Relaxed point defects in TlNa7Cl8 (P4/mmm)

Each is one defect in a periodic cell, named by the atoms that it adds and removes. Nearby atoms may have rearranged, and its site needn't be the most stable one. Unless it was free, the lattice is the bulk crystal's, which may come from another functional.

Na in place of one Cl atom (Cl31Na29Tl4, charge -2), relaxed in r2SCAN+rVV10:
64
Lattice="-11.5216 0 0 0 -11.5216 0 -5.7608 -5.7608 11.3814" pbc="T T T"
Na -8.443 -8.293 0.04
Na -8.842 -2.978 0.05
Na -2.719 -2.885 0.003
Cl -0.022 -2.917 0
Cl -5.709 -2.732 0.026
Cl -2.73 -5.546 0.056
Cl -8.729 -0.411 0.071
Cl -5.67 -8.48 0.168
Tl -11.008 -9.906 0.464
Na -2.967 -8.32 0.457
Na -2.658 -11.452 2.725
Na -11.495 -2.892 2.723
Na -8.692 -11.512 2.847
Na -8.778 -5.778 2.788
Cl -2.905 -2.815 2.843
Na -2.804 -5.649 2.909
Cl -8.559 -2.93 2.875
Na -5.735 -2.827 2.865
Cl -5.703 -11.51 3.02
Cl -8.418 -8.593 3.04
Na -5.742 -8.597 3.027
Cl -5.716 -5.689 3.029
Cl -11.458 -11.757 3.112
Cl -3.024 -8.558 3.139
Na -11.58 -8.367 3.062
Cl -11.566 -5.576 3.109
Cl -8.693 -5.806 5.624
Na -8.653 -2.912 5.607
Na -14.305 -2.837 5.605
Cl -5.709 -14.385 5.68
Cl -8.594 -11.571 5.701
Cl -14.366 -11.501 5.686
Na -11.49 -11.543 5.698
Na -5.712 -11.467 5.658
Na -8.601 -8.729 5.729
Na -5.794 -5.771 5.657
Na -11.596 -5.702 5.703
Cl -11.496 -2.884 5.651
Na -14.442 -8.617 5.84
Cl -11.526 -8.634 5.764
Cl -5.761 -8.645 5.768
Cl -2.935 -5.71 5.762
Cl -5.944 -6.019 8.25
Cl -8.842 -14.499 8.323
Na -5.262 -14.045 8.345
Cl -11.503 -11.531 8.319
Cl -5.69 -11.351 8.283
Na -8.927 -6.131 8.294
Cl -11.637 -5.836 8.315
Na -11.481 -14.398 8.414
Cl -14.121 -14.345 8.389
Na -14.399 -11.452 8.549
Cl -8.739 -8.816 8.503
Na -8.477 -11.646 8.581
Na -11.58 -8.688 8.551
Cl -14.381 -8.635 8.569
Na -5.786 -8.683 8.677
Na -14.662 -5.723 8.692
Na -7.201 -15.899 9.804
Cl -8.665 -6.016 11.17
Tl -5.852 -13.136 11.278
Tl -11.622 -17.155 11.355
Cl -14.407 -11.336 11.362
Tl -11.446 -11.345 11.352

Na in place of one Cl atom (Cl31Na29Tl4, charge +1, atomic moments summing to 0.3 μB), loosely relaxed in r2SCAN+rVV10:
64
Lattice="-11.5216 0 0 0 -11.5216 0 -5.7608 -5.7608 11.3814" pbc="T T T"
Tl -11.507 -10.762 0.005
Na -2.848 -8.576 0.026
Cl -8.917 -6.181 0.017
Tl -6.027 -5.617 0.016
Na -8.719 -2.783 0
Cl -0.007 -2.466 0.014
Cl -8.687 -0.034 0.037
Cl -2.749 -0.001 0.005
Tl -5.696 -11.399 0.055
Na -8.147 -8.86 0.192
Tl -0.294 -5.394 0.284
Cl -8.661 -2.97 2.761
Na -5.757 -2.894 2.762
Cl -2.862 -2.925 2.79
Na -8.637 -11.578 2.929
Na -2.852 -11.549 2.901
Cl -8.61 -8.713 2.881
Cl -2.838 -8.66 2.86
Na -2.947 -5.794 2.948
Na -11.538 -2.763 2.877
Cl -11.507 -11.461 2.992
Na -5.678 -8.677 2.986
Cl -5.776 -5.857 3.037
Na -8.664 -5.844 2.955
Cl -5.749 -11.53 3.079
Na -11.521 -8.602 3.057
Cl -11.532 -5.765 3.152
Cl -5.771 -2.944 5.447
Na -8.698 -2.932 5.598
Na -2.894 -2.94 5.63
Cl -8.641 -11.597 5.714
Na -5.768 -11.583 5.722
Cl -2.886 -11.589 5.697
Na -11.521 -11.535 5.681
Na -14.395 -8.692 5.737
Na -8.623 -8.708 5.74
Na -5.77 -5.898 5.678
Cl -8.645 -5.805 5.724
Cl -2.909 -5.802 5.731
Cl -11.555 -2.891 5.682
Cl -11.519 -8.666 5.766
Cl -5.742 -8.729 5.769
Na -11.546 -5.777 5.77
Na -5.987 -14.721 7.963
Cl -11.541 -11.587 8.345
Cl -5.766 -11.743 8.429
Na -14.36 -11.548 8.439
Cl -11.558 -5.761 8.391
Cl -5.792 -5.843 8.371
Cl -8.626 -14.473 8.517
Na -11.456 -14.416 8.461
Na -8.694 -11.579 8.513
Na -11.515 -8.664 8.511
Na -14.429 -5.856 8.509
Na -8.675 -5.852 8.506
Cl -14.592 -14.508 8.65
Cl -14.415 -8.738 8.612
Cl -8.634 -8.713 8.573
Na -5.781 -8.661 8.566
Na -16.467 -13.508 10.309
Cl -11.303 -14.224 11.321
Cl -11.473 -8.502 11.332
Cl -8.895 -11.486 11.371
Na -8.622 -8.564 11.37

Na in place of one Cl atom (Cl31Na29Tl4, charge -1, atomic moments summing to 0.3 μB), loosely relaxed in r2SCAN+rVV10:
64
Lattice="-11.5216 0 0 0 -11.5216 0 -5.7608 -5.7608 11.3814" pbc="T T T"
Tl -5.973 -11.475 -0.001
Cl -2.763 -5.644 0.038
Na -8.861 -2.9 0.015
Na -2.74 -2.891 0.014
Cl -5.693 -2.773 0.013
Cl -8.892 -0.238 0.007
Cl -5.655 -8.536 0.108
Na -8.382 -8.368 0.128
Na -2.979 -8.451 0.262
Tl -11.102 -9.752 0.588
Na -11.508 -2.868 2.726
Na -2.776 -11.514 2.835
Na -8.721 -5.72 2.814
Cl -8.577 -2.876 2.841
Cl -2.901 -2.848 2.849
Na -8.703 -11.5 2.852
Na -2.801 -5.678 2.887
Na -5.736 -2.828 2.861
Cl -5.702 -11.501 3.036
Cl -8.366 -8.571 3.033
Na -5.666 -8.606 3.007
Cl -2.896 -8.586 3.004
Cl -5.718 -5.708 3.01
Cl -11.523 -11.69 3.058
Cl -11.537 -5.563 3.098
Na -11.419 -8.287 3.209
Cl -8.679 -5.786 5.633
Na -5.779 -5.778 5.635
Na -14.32 -2.852 5.636
Na -8.653 -2.898 5.628
Cl -11.503 -14.383 5.664
Cl -8.61 -11.561 5.699
Cl -14.378 -11.516 5.698
Na -11.507 -11.531 5.672
Na -5.736 -11.466 5.671
Na -8.539 -8.715 5.748
Na -11.587 -5.674 5.706
Cl -2.904 -5.724 5.715
Cl -5.731 -2.868 5.656
Cl -5.707 -8.66 5.75
Na -14.403 -8.629 5.786
Cl -11.488 -8.627 5.819
Cl -5.791 -6.008 8.229
Na -5.41 -14.105 8.291
Cl -11.482 -11.558 8.312
Cl -5.71 -11.4 8.313
Na -9.003 -6.091 8.281
Cl -11.672 -5.804 8.324
Cl -8.793 -14.551 8.432
Na -11.514 -14.404 8.422
Cl -14.232 -14.367 8.507
Na -14.391 -11.466 8.519
Cl -8.698 -8.761 8.533
Na -8.543 -11.602 8.552
Cl -14.359 -8.653 8.565
Na -11.558 -8.713 8.568
Na -14.553 -5.78 8.583
Na -5.742 -8.7 8.652
Na -7.116 -16.103 9.812
Tl -5.808 -12.883 11.287
Cl -14.482 -11.364 11.342
Tl -11.494 -11.366 11.345
Cl -8.71 -5.923 11.309
Cl -5.804 -8.728 11.371

Na in place of one Cl atom (Cl31Na29Tl4, charge -3, atomic moments summing to 0.4 μB), loosely relaxed in r2SCAN+rVV10:
64
Lattice="-11.5216 0 0 0 -11.5216 0 -5.7608 -5.7608 11.3814" pbc="T T T"
Na -8.586 -8.362 -0.001
Tl -5.924 -5.539 0.047
Na -8.867 -2.909 0.012
Cl -5.629 -2.687 0.01
Cl -5.722 -8.425 0.081
Cl -3.016 -5.563 0.232
Na -2.971 -8.295 0.48
Tl -11.127 -9.921 0.685
Na -9.001 -11.416 2.638
Na -2.609 -11.436 2.601
Na -11.529 -2.954 2.681
Na -8.839 -5.777 2.755
Cl -8.576 -2.897 2.82
Na -5.733 -2.78 2.84
Cl -2.92 -2.832 2.857
Cl -5.547 -11.477 2.988
Na -5.735 -8.568 3.005
Cl -8.377 -8.545 3.016
Na -11.705 -8.252 3.046
Na -2.873 -5.631 2.962
Cl -5.756 -5.65 3.072
Cl -3.06 -8.468 3.186
Cl -11.612 -5.556 3.151
Cl -11.601 -11.965 3.316
Na -14.261 -14.312 5.611
Cl -8.582 -11.573 5.627
Na -5.736 -11.46 5.575
Cl -8.685 -5.815 5.604
Na -8.657 -2.878 5.575
Cl -5.705 -14.369 5.659
Cl -14.346 -11.483 5.725
Na -8.597 -8.76 5.705
Cl -5.77 -8.61 5.739
Na -11.57 -5.704 5.743
Na -5.795 -5.744 5.675
Na -11.466 -11.532 5.806
Cl -11.518 -8.635 5.76
Cl -14.446 -5.694 5.79
Cl -11.473 -2.942 5.757
Na -14.471 -8.655 5.856
Cl -5.576 -11.299 8.139
Cl -8.798 -14.602 8.286
Na -5.269 -14.009 8.328
Na -8.832 -6.145 8.287
Cl -5.88 -6.028 8.252
Cl -11.584 -5.877 8.338
Cl -14.113 -14.333 8.397
Cl -11.46 -11.547 8.404
Na -11.446 -14.418 8.502
Cl -8.684 -8.888 8.472
Na -14.374 -11.448 8.569
Na -11.532 -8.706 8.573
Cl -14.345 -8.641 8.559
Na -14.61 -5.701 8.629
Na -5.77 -8.689 8.669
Na -8.234 -11.757 8.83
Na -7.095 -15.915 9.858
Cl -8.532 -6.191 11.04
Tl -5.93 -13.173 11.181
Cl -14.616 -11.303 11.347
Cl -14.246 -6.117 11.267
Tl -11.424 -17.107 11.362
Na -8.485 -8.751 11.379
Cl -5.788 -8.7 11.365

Tl in place of one Cl atom (Cl31Na28Tl5, charge +2), relaxed in r2SCAN+rVV10:
64
Lattice="-11.5216 0 0 0 -11.5216 0 -5.7608 -5.7608 11.3814" pbc="T T T"
Cl -8.743 -11.505 0.011
Tl -5.784 -11.521 0.018
Cl -2.822 -11.523 0.026
Tl -0.014 -10.836 0.022
Cl -2.635 -6.061 0.002
Tl -5.666 -5.749 0.007
Na -3.238 -8.807 0.114
Na -8.457 -8.731 0.054
Tl -11.359 -4.822 0.35
Cl -8.744 -2.98 2.704
Cl -2.812 -2.982 2.726
Cl -8.718 -8.712 2.812
Cl -2.831 -8.719 2.82
Na -5.767 -2.947 2.751
Na -8.635 -11.569 2.925
Na -2.917 -11.574 2.928
Na -8.593 -5.861 2.926
Na -2.88 -5.859 2.944
Cl -5.774 -11.555 3.047
Cl -11.533 -11.455 3
Na -5.79 -8.714 2.965
Cl -11.517 -5.918 3.033
Cl -5.756 -5.883 3.026
Na -11.541 -2.666 2.987
Na -11.527 -8.686 3.199
Cl -5.77 -2.939 5.41
Na -8.647 -2.945 5.563
Na -2.862 -2.941 5.59
Cl -8.641 -11.615 5.701
Na -5.764 -11.58 5.709
Cl -2.886 -11.611 5.704
Na -11.533 -11.542 5.707
Na -14.419 -8.719 5.745
Na -8.641 -8.71 5.735
Cl -5.768 -8.73 5.725
Na -5.752 -5.906 5.672
Cl -14.408 -5.806 5.712
Na -11.517 -5.788 5.711
Cl -8.624 -5.797 5.716
Cl -11.512 -2.911 5.695
Cl -11.525 -8.683 5.834
Na -5.655 -14.722 7.917
Cl -11.513 -11.632 8.357
Cl -5.747 -11.564 8.447
Cl -5.74 -5.837 8.387
Cl -11.499 -5.744 8.359
Na -11.65 -14.447 8.45
Na -14.365 -11.568 8.482
Na -8.672 -11.564 8.463
Na -11.517 -8.689 8.533
Na -5.764 -8.609 8.465
Na -14.375 -5.852 8.481
Na -8.627 -5.843 8.495
Cl -14.56 -14.469 8.623
Cl -14.429 -8.713 8.619
Cl -8.616 -8.724 8.621
Cl -8.29 -14.452 8.751
Tl -5.991 -13.372 10.66
Cl -11.597 -14.381 11.303
Cl -11.528 -8.633 11.341
Na -14.333 -8.489 11.349
Cl -14.453 -11.736 11.361
Na -8.677 -8.499 11.362
Cl -5.798 -7.856 11.374

Tl in place of one Cl atom (Cl31Na28Tl5, charge -2), loosely relaxed in r2SCAN+rVV10:
64
Lattice="-11.5216 0 0 0 -11.5216 0 -5.7608 -5.7608 11.3814" pbc="T T T"
Tl -11.446 -11.421 0.009
Cl -5.865 -8.635 0.008
Na -3.084 -8.625 0.023
Tl -11.446 -6.017 0.008
Cl -2.879 -5.556 0.018
Cl -8.584 -5.488 0.014
Cl -2.853 -0.297 0.016
Na -2.809 -11.499 2.846
Na -11.526 -2.885 2.849
Cl -8.618 -2.875 2.843
Na -5.763 -2.883 2.841
Cl -2.906 -2.895 2.843
Na -8.696 -11.491 2.859
Na -11.531 -8.642 2.941
Na -5.8 -8.635 2.938
Na -8.7 -5.785 2.859
Na -2.812 -5.804 2.853
Cl -5.769 -11.557 3.014
Cl -8.493 -8.64 2.992
Cl -3.1 -8.646 3.001
Cl -5.769 -5.729 3.011
Cl -11.513 -11.693 3.147
Cl -11.513 -5.598 3.151
Na -5.769 -11.491 5.623
Na -5.771 -5.783 5.623
Na -8.68 -2.885 5.628
Cl -5.762 -2.882 5.619
Na -2.848 -2.885 5.623
Na -11.522 -11.535 5.721
Cl -8.639 -11.523 5.687
Cl -2.883 -11.521 5.676
Cl -11.529 -8.642 5.712
Na -8.621 -8.643 5.74
Cl -5.777 -8.644 5.694
Na -2.922 -8.639 5.737
Cl -8.639 -5.763 5.69
Cl -2.883 -5.763 5.679
Na -11.515 -5.746 5.729
Cl -11.528 -2.88 5.66
Cl -5.748 -11.363 8.206
Cl -5.749 -5.93 8.205
Na -5.727 -14.41 8.348
Cl -11.53 -11.483 8.328
Cl -11.529 -5.802 8.335
Cl -14.23 -14.398 8.356
Na -11.542 -14.399 8.42
Cl -8.858 -14.405 8.357
Na -8.542 -11.579 8.535
Na -14.47 -11.546 8.516
Cl -8.665 -8.651 8.528
Cl -14.38 -8.636 8.525
Na -11.523 -8.641 8.514
Na -5.765 -8.644 8.514
Na -14.466 -5.722 8.512
Na -8.543 -5.712 8.542
Tl -5.923 -14.467 11.308
Tl -11.499 -11.512 11.349
Na -14.41 -14.402 11.375
Cl -17.263 -8.711 11.375
Na -8.585 -8.682 11.373
Na -14.428 -8.624 11.371
Cl -11.525 -8.627 11.372
Cl -14.301 -5.989 11.379
Tl -11.458 -5.747 11.357

Tl in place of one Cl atom (Cl31Na28Tl5, charge -4), loosely relaxed in r2SCAN+rVV10:
64
Lattice="-11.5216 0 0 0 -11.5216 0 -5.7608 -5.7608 11.3814" pbc="T T T"
Cl -2.842 -11.509 0.024
Tl -5.766 -5.759 0.01
Cl -8.593 -11.501 0.063
Tl -5.718 -11.486 0.1
Cl -5.796 -2.847 0.145
Cl -11.567 -2.968 0.219
Na -8.693 -2.872 0.174
Na -2.868 -2.872 0.157
Cl -8.374 -8.62 2.491
Cl -3.159 -8.626 2.476
Cl -11.513 -11.833 2.847
Na -11.532 -8.675 2.817
Na -5.766 -8.64 2.851
Cl -11.514 -5.512 2.944
Na -11.537 -2.914 2.945
Cl -8.593 -2.885 2.865
Cl -2.954 -2.896 2.854
Na -8.762 -11.369 3
Na -2.752 -11.351 3.021
Na -8.741 -5.877 2.964
Na -2.784 -5.893 2.982
Na -5.773 -2.879 2.951
Cl -5.797 -11.534 3.122
Cl -5.788 -5.75 3.061
Na -11.572 -11.565 5.643
Na -5.768 -5.727 5.643
Na -8.632 -14.392 5.681
Cl -8.464 -11.762 5.691
Cl -3.115 -11.834 5.694
Na -5.789 -11.579 5.713
Tl -11.573 -8.688 5.684
Na -8.685 -8.614 5.653
Cl -5.79 -8.648 5.682
Na -2.915 -8.642 5.721
Na -11.485 -5.786 5.711
Cl -3.089 -5.555 5.673
Cl -8.452 -5.507 5.671
Cl -11.534 -2.905 5.683
Cl -5.779 -2.892 5.685
Na -2.919 -2.931 5.686
Cl -5.773 -5.731 8.218
Cl -5.754 -11.526 8.298
Na -11.53 -14.414 8.432
Na -5.759 -14.406 8.427
Cl -11.518 -11.828 8.415
Na -8.756 -11.387 8.382
Na -14.272 -11.343 8.374
Na -14.296 -5.892 8.369
Na -8.735 -5.881 8.382
Cl -14.467 -14.434 8.522
Cl -8.58 -14.41 8.522
Na -11.52 -8.593 8.548
Na -5.798 -8.64 8.509
Cl -11.515 -5.483 8.482
Cl -14.731 -8.596 8.923
Cl -8.402 -8.626 8.895
Na -14.38 -14.403 11.224
Cl -11.532 -14.406 11.181
Na -8.661 -14.413 11.223
Tl -5.721 -5.877 11.219
Cl -5.756 -14.494 11.253
Tl -5.745 -11.583 11.339
Cl -14.399 -11.506 11.37
Cl -8.63 -11.516 11.373

Tl in place of one Cl atom (Cl31Na28Tl5, charge +1, atomic moments summing to 0.4 μB), relaxed in r2SCAN+rVV10:
64
Lattice="-11.5216 0 0 0 -11.5216 0 -5.7608 -5.7608 11.3814" pbc="T T T"
Cl -8.731 -11.486 0.017
Cl -8.294 -5.736 0.011
Tl -5.342 -5.66 0.01
Tl -5.799 -11.449 0.057
Tl -11.549 -10.923 0.11
Na -8.449 -8.568 0.081
Tl -11.124 -5.08 0.356
Cl -2.87 -2.978 2.735
Cl -2.83 -8.731 2.767
Cl -8.72 -2.931 2.762
Na -5.773 -2.931 2.764
Na -8.638 -11.563 2.928
Na -2.898 -11.574 2.924
Cl -8.657 -8.685 2.856
Na -5.755 -8.688 2.937
Na -2.833 -5.863 2.921
Na -8.548 -5.813 2.926
Na -11.565 -2.765 2.927
Cl -5.729 -5.857 3.026
Cl -11.535 -11.505 3.067
Cl -5.762 -11.55 3.087
Na -11.499 -8.641 3.108
Cl -11.522 -5.838 3.14
Cl -5.795 -2.932 5.443
Na -8.749 -2.932 5.592
Na -2.929 -2.931 5.65
Cl -8.645 -11.588 5.703
Cl -2.894 -11.586 5.712
Na -11.54 -11.55 5.729
Na -14.414 -8.703 5.726
Na -8.643 -8.708 5.734
Cl -5.762 -8.713 5.718
Na -5.753 -5.902 5.675
Cl -8.64 -5.821 5.694
Cl -2.91 -5.805 5.711
Cl -11.612 -2.907 5.674
Na -5.751 -11.561 5.756
Cl -11.537 -8.68 5.792
Na -11.55 -5.789 5.766
Na -6 -14.739 7.957
Cl -8.797 -14.52 8.422
Na -11.633 -14.429 8.444
Cl -11.547 -11.587 8.378
Cl -5.814 -5.862 8.374
Cl -11.589 -5.787 8.394
Na -8.622 -11.628 8.469
Na -14.38 -11.542 8.512
Cl -5.732 -11.491 8.462
Na -11.572 -8.689 8.533
Na -5.777 -8.644 8.514
Na -8.709 -5.87 8.461
Na -14.455 -5.812 8.51
Cl -14.603 -14.439 8.629
Cl -14.438 -8.673 8.589
Cl -8.672 -8.749 8.607
Tl -5.752 -13.653 10.698
Na -8.934 -14.602 11.288
Cl -11.578 -14.283 11.338
Cl -8.139 -11.965 11.338
Cl -11.568 -8.555 11.351
Na -14.361 -8.527 11.356
Na -8.597 -8.537 11.353
Cl -5.808 -7.951 11.366
Cl -8.612 -5.801 11.356

Tl in place of one Cl atom (Cl31Na28Tl5, charge -1, atomic moments summing to 0.3 μB), relaxed in r2SCAN+rVV10:
64
Lattice="-11.5216 0 0 0 -11.5216 0 -5.7608 -5.7608 11.3814" pbc="T T T"
Cl -5.867 -8.621 0.005
Cl -2.841 -5.63 0.046
Cl -11.497 -2.944 0.002
Na -2.855 -2.908 0.004
Cl -2.822 -0.195 0.046
Tl -11.443 -11.491 0.061
Na -8.598 -8.637 0.086
Tl -11.441 -5.925 0.071
Cl -8.637 -2.874 2.819
Na -5.764 -2.882 2.84
Cl -2.908 -2.892 2.839
Na -8.668 -11.499 2.879
Na -2.85 -11.51 2.881
Na -5.755 -8.639 2.93
Cl -3.01 -8.645 2.891
Na -8.668 -5.773 2.879
Na -2.852 -5.786 2.889
Na -11.542 -2.894 2.892
Cl -5.771 -11.546 3.03
Na -11.444 -8.645 2.955
Cl -8.489 -8.637 2.972
Cl -5.771 -5.741 3.027
Cl -11.528 -11.675 3.128
Cl -11.528 -5.622 3.133
Na -5.761 -5.794 5.649
Na -8.711 -2.889 5.628
Cl -5.783 -2.886 5.595
Na -11.527 -11.534 5.717
Cl -8.642 -11.525 5.689
Na -5.761 -11.503 5.652
Cl -2.884 -11.52 5.674
Cl -5.75 -8.65 5.687
Cl -11.517 -8.643 5.702
Na -8.61 -8.644 5.738
Na -2.896 -8.649 5.697
Na -11.523 -5.751 5.721
Cl -8.641 -5.764 5.691
Cl -2.884 -5.765 5.678
Cl -11.562 -2.881 5.675
Na -2.875 -2.876 5.656
Na -5.838 -14.402 8.267
Cl -11.534 -11.491 8.328
Cl -5.737 -11.409 8.255
Cl -5.739 -5.904 8.251
Cl -11.534 -5.794 8.33
Na -11.594 -14.408 8.428
Cl -8.884 -14.406 8.383
Cl -14.331 -14.395 8.451
Na -8.574 -11.556 8.508
Na -14.432 -11.523 8.477
Na -5.744 -8.664 8.488
Cl -14.377 -8.636 8.519
Na -11.521 -8.637 8.486
Na -14.435 -5.741 8.477
Na -8.57 -5.734 8.51
Cl -8.654 -8.651 8.551
Tl -5.897 -14.461 11.241
Na -8.877 -14.383 11.298
Cl -14.326 -5.905 11.338
Tl -11.454 -17.273 11.365
Tl -11.479 -11.503 11.359
Cl -14.344 -11.337 11.351
Na -14.391 -8.63 11.353
Cl -11.526 -8.634 11.369

Tl in place of one Cl atom (Cl31Na28Tl5, charge -3, atomic moments summing to 0.4 μB), loosely relaxed in r2SCAN+rVV10:
64
Lattice="-11.5216 0 0 0 -11.5216 0 -5.7608 -5.7608 11.3814" pbc="T T T"
Cl -6.135 -8.367 0.002
Na -3.263 -8.381 0.036
Cl -8.649 -5.404 0.018
Tl -11.41 -6.74 0.056
Tl -5.792 -5.47 0.072
Cl -2.401 -0.702 0.118
Tl -10.768 -0.312 0.438
Na -11.514 -2.835 2.624
Na -2.807 -11.454 2.76
Na -2.737 -5.793 2.812
Na -8.742 -5.741 2.833
Cl -2.951 -2.967 2.847
Na -5.764 -2.838 2.832
Na -8.739 -11.514 2.904
Cl -5.848 -11.517 2.948
Na -11.559 -8.726 2.865
Na -5.913 -8.581 2.917
Cl -8.563 -2.881 2.904
Cl -8.618 -8.621 3
Cl -3.214 -8.596 2.985
Cl -5.827 -5.726 3.076
Cl -11.49 -5.555 3.174
Cl -11.687 -11.566 3.336
Na -5.794 -11.472 5.58
Cl -2.868 -5.747 5.638
Cl -5.778 -2.856 5.622
Na -2.859 -2.834 5.577
Cl -11.565 -14.362 5.664
Cl -8.678 -11.498 5.69
Cl -2.957 -11.49 5.681
Cl -11.569 -8.595 5.719
Cl -5.833 -8.648 5.682
Na -2.955 -8.636 5.717
Na -5.782 -5.761 5.675
Na -11.478 -5.696 5.75
Cl -8.612 -5.725 5.737
Na -8.733 -2.869 5.655
Na -8.678 -8.585 5.751
Na -11.564 -11.499 5.853
Cl -5.785 -11.422 8.173
Cl -5.647 -6.015 8.236
Cl -14.317 -14.344 8.303
Cl -11.392 -5.739 8.347
Cl -8.953 -14.286 8.351
Na -5.672 -14.265 8.356
Cl -11.604 -11.445 8.429
Na -14.438 -5.703 8.395
Na -11.631 -14.355 8.455
Na -8.542 -11.536 8.528
Cl -8.712 -8.701 8.5
Cl -14.366 -8.622 8.496
Na -11.526 -8.54 8.531
Na -14.531 -11.488 8.591
Na -5.795 -8.714 8.556
Na -8.313 -5.6 8.772
Cl -13.726 -5.663 10.974
Tl -6.266 -15.178 11.173
Na -14.633 -14.593 11.246
Cl -5.859 -9.218 11.206
Tl -10.884 -16.944 11.338
Cl -8.627 -11.517 11.342
Na -8.549 -8.936 11.332
Na -14.547 -8.459 11.37
Cl -11.495 -8.285 11.377
